Relaxed point defects in Ti2V2C3 (C2/m)

Each is one defect in a periodic cell, named by the atoms that it adds and removes. Nearby atoms may have rearranged, and its site needn't be the most stable one. Unless it was free, the lattice is the bulk crystal's, which may come from another functional.

One C vacancy (C29Ti20V20), relaxed in r2SCAN:
69
Lattice="-3.8251 7.5525 -4.9357 -3.8251 -7.5525 -4.9357 -10.0647 0 0.0703" pbc="T T T"
V -14.284 0.009 -9.099
C -15.521 -1.507 -8.606
C -10.456 0.008 -8.633
C -15.533 1.511 -8.612
Ti -6.859 -0.041 -8.104
Ti -11.918 -1.501 -8.026
Ti -11.9 1.511 -8.014
C -13.286 -3.014 -7.351
C -8.254 -1.491 -7.386
C -13.286 0.006 -7.351
C -13.286 3.015 -7.351
Ti -14.643 -4.525 -6.684
Ti -9.618 -3.026 -6.72
Ti -14.654 -1.501 -6.676
Ti -9.648 -0.041 -6.668
Ti -14.673 1.511 -6.688
Ti -9.648 3.062 -6.668
Ti -14.654 4.522 -6.676
C -11.058 -4.53 -6.099
C -6.027 -3.019 -6.126
C -11.052 -1.507 -6.096
C -6.051 0.008 -6.139
C -11.04 1.511 -6.09
C -6.051 3.014 -6.139
C -11.052 4.528 -6.096
V -7.25 -1.498 -5.655
V -7.25 4.519 -5.655
V -12.29 -6.042 -5.608
V -7.246 -4.534 -5.64
V -12.278 -3.012 -5.615
V -12.289 0.009 -5.603
V -7.263 1.511 -5.6
V -12.289 3.012 -5.603
V -12.278 6.033 -5.615
V -5.42 -6.042 -4.237
V -10.459 -4.541 -4.163
V -5.433 -3.033 -4.182
V -10.47 -1.52 -4.151
V -5.436 0.002 -4.196
V -10.457 1.511 -4.158
V -5.436 3.019 -4.196
V -10.47 4.541 -4.151
V -5.433 6.054 -4.182
C -6.631 -4.539 -3.697
C -11.696 -3.025 -3.67
C -6.655 -1.513 -3.711
C -11.689 -0.002 -3.667
C -6.669 1.511 -3.727
C -11.689 3.023 -3.667
C -6.655 4.534 -3.711
Ti -3.034 -4.49 -3.168
Ti -8.093 -3.03 -3.09
Ti -3.065 -1.505 -3.116
Ti -8.104 -0.007 -3.082
Ti -3.063 1.511 -3.112
Ti -8.104 3.028 -3.082
Ti -3.065 4.526 -3.116
C -4.429 -3.041 -2.45
C -4.429 -0.002 -2.45
C -4.429 3.023 -2.45
C -9.461 -1.518 -2.415
C -9.461 1.511 -2.415
Ti -5.793 -1.505 -1.784
Ti -5.795 1.511 -1.788
Ti -10.818 -0.007 -1.748
C -2.202 -1.513 -1.19
C -7.233 -0.002 -1.164
C -2.188 1.511 -1.173
V -3.421 0.002 -0.705
